Relaxed structures from a DFT study of gaseous SnH3(iPr); name: trihydrido(isopropyl)tin

They can include metastable forms and fragments. An ion may have rearranged or come apart. Learned potentials proposed many of the starting structures.

The neutral form of SnH3(iPr) (3 C, 10 H and 1 Sn atoms, singlet), relaxed in ωB97X-D3(BJ):
14
pbc="F F F"
Sn 0.55 1.701 -0.407
H -0.548 2.66 -1.298
H 0.605 2.276 1.202
H 2.105 1.849 -1.099
C -1.487 -0.464 0.201
C -0.077 -0.346 -0.384
C 0.934 -1.204 0.382
H -1.519 -0.108 1.245
H -1.829 -1.515 0.205
H -2.223 0.123 -0.373
H -0.099 -0.675 -1.437
H 0.63 -2.266 0.389
H 1.017 -0.882 1.434
H 1.942 -1.149 -0.061

The cation of SnH3(iPr) (3 C, 10 H and 1 Sn atoms, charge +1, doublet), relaxed in ωB97X-D3(BJ):
14
pbc="F F F"
Sn 0.039 1.583 -1.074
H -0.237 2.497 0.38
H 2.285 1.941 -0.005
H 2.499 1.679 -0.698
C -1.712 -0.59 -0.137
C -0.234 -0.578 -0.496
C 0.735 -0.803 0.647
H -1.958 0.118 0.674
H -1.965 -1.597 0.241
H -2.366 -0.401 -1.003
H -0.001 -1.164 -1.395
H 0.529 -1.802 1.073
H 0.6 -0.08 1.469
H 1.786 -0.803 0.323

The anion of SnH3(iPr) (3 C, 10 H and 1 Sn atoms, charge -1, doublet), relaxed in ωB97X-D3(BJ):
14
pbc="F F F"
Sn 0.479 1.888 -0.352
H -0.432 2.16 -1.997
H 0.894 1.778 1.496
H 2.12 1.774 -0.987
C -1.511 -0.374 0.26
C -0.115 -0.24 -0.349
C 0.891 -1.137 0.368
H -1.516 -0.016 1.307
H -1.873 -1.424 0.273
H -2.253 0.227 -0.295
H -0.163 -0.528 -1.415
H 0.566 -2.2 0.392
H 1.031 -0.809 1.414
H 1.882 -1.099 -0.115
